Relaxed point defects in Fe3Ga2 (R-3m)

Each is one defect in a periodic cell, named by the atoms that it adds and removes. Nearby atoms may have rearranged, and its site needn't be the most stable one. Unless it was free, the lattice is the bulk crystal's, which may come from another functional.

One interstitial C atom (CFe30Ga20, net moment 65.1 μB), relaxed in r2SCAN with the lattice free:
51
Lattice="-5.1613 2.9832 -6.5755 -5.2675 -5.7691 -6.4026 -7.2481 1.2401 6.0726" pbc="T T T"
Ga -10.489 -2.745 -11.062
Fe -10.099 -1.503 -8.768
Fe -8.882 -3.694 -8.682
Ga -12.617 -1.505 -8.673
Ga -7.618 -1.473 -8.524
Ga -10.146 -0.028 -6.679
Ga -7.721 1.513 -6.7
Ga -10.246 -2.882 -6.647
Ga -7.703 -4.353 -6.506
Ga -12.775 -1.437 -4.801
Fe -15.286 -1.463 -4.707
Ga -7.775 -1.405 -4.652
Fe -13.994 0.763 -4.73
Fe -6.432 0.769 -4.71
Fe -10.294 -1.407 -4.558
Fe -11.511 0.785 -4.644
Fe -9.024 0.804 -4.595
Fe -7.749 3.003 -4.605
Fe -11.557 -3.575 -4.532
Fe -9.08 -3.583 -4.472
Fe -6.573 -3.556 -4.391
Fe -5.308 -1.378 -4.416
Fe -4.022 0.874 -4.398
Fe -4.1 -3.505 -4.312
C -7.562 1.43 -3.462
Fe -13.563 1.952 -2.627
Fe -13.646 -2.433 -2.523
Fe -12.354 -0.206 -2.547
Fe -11.103 1.985 -2.525
Fe -11.131 -2.387 -2.439
Fe -8.658 -2.337 -2.36
Fe -9.923 -4.515 -2.335
Fe -6.151 -2.31 -2.278
Ga -9.903 -0.164 -2.263
Fe -7.376 -0.144 -2.318
Fe -6.101 2.055 -2.328
Fe -3.674 -2.317 -2.218
Fe -2.375 -0.071 -2.214
Fe -8.692 2.091 -2.213
Ga -4.89 -0.119 -2.116
Ga -12.326 1.203 -0.473
Ga -12.512 -1.624 -0.432
Ga -10.047 2.897 -0.378
Ga -9.967 -3.029 -0.246
Ga -7.528 -1.54 -0.244
Ga -7.404 1.346 -0.223
Ga -10.049 -0.076 1.586
Ga -5.074 -0.005 1.768
Fe -8.81 2.147 1.776
Fe -7.588 -0.053 1.866
Ga -7.162 1.192 4.139
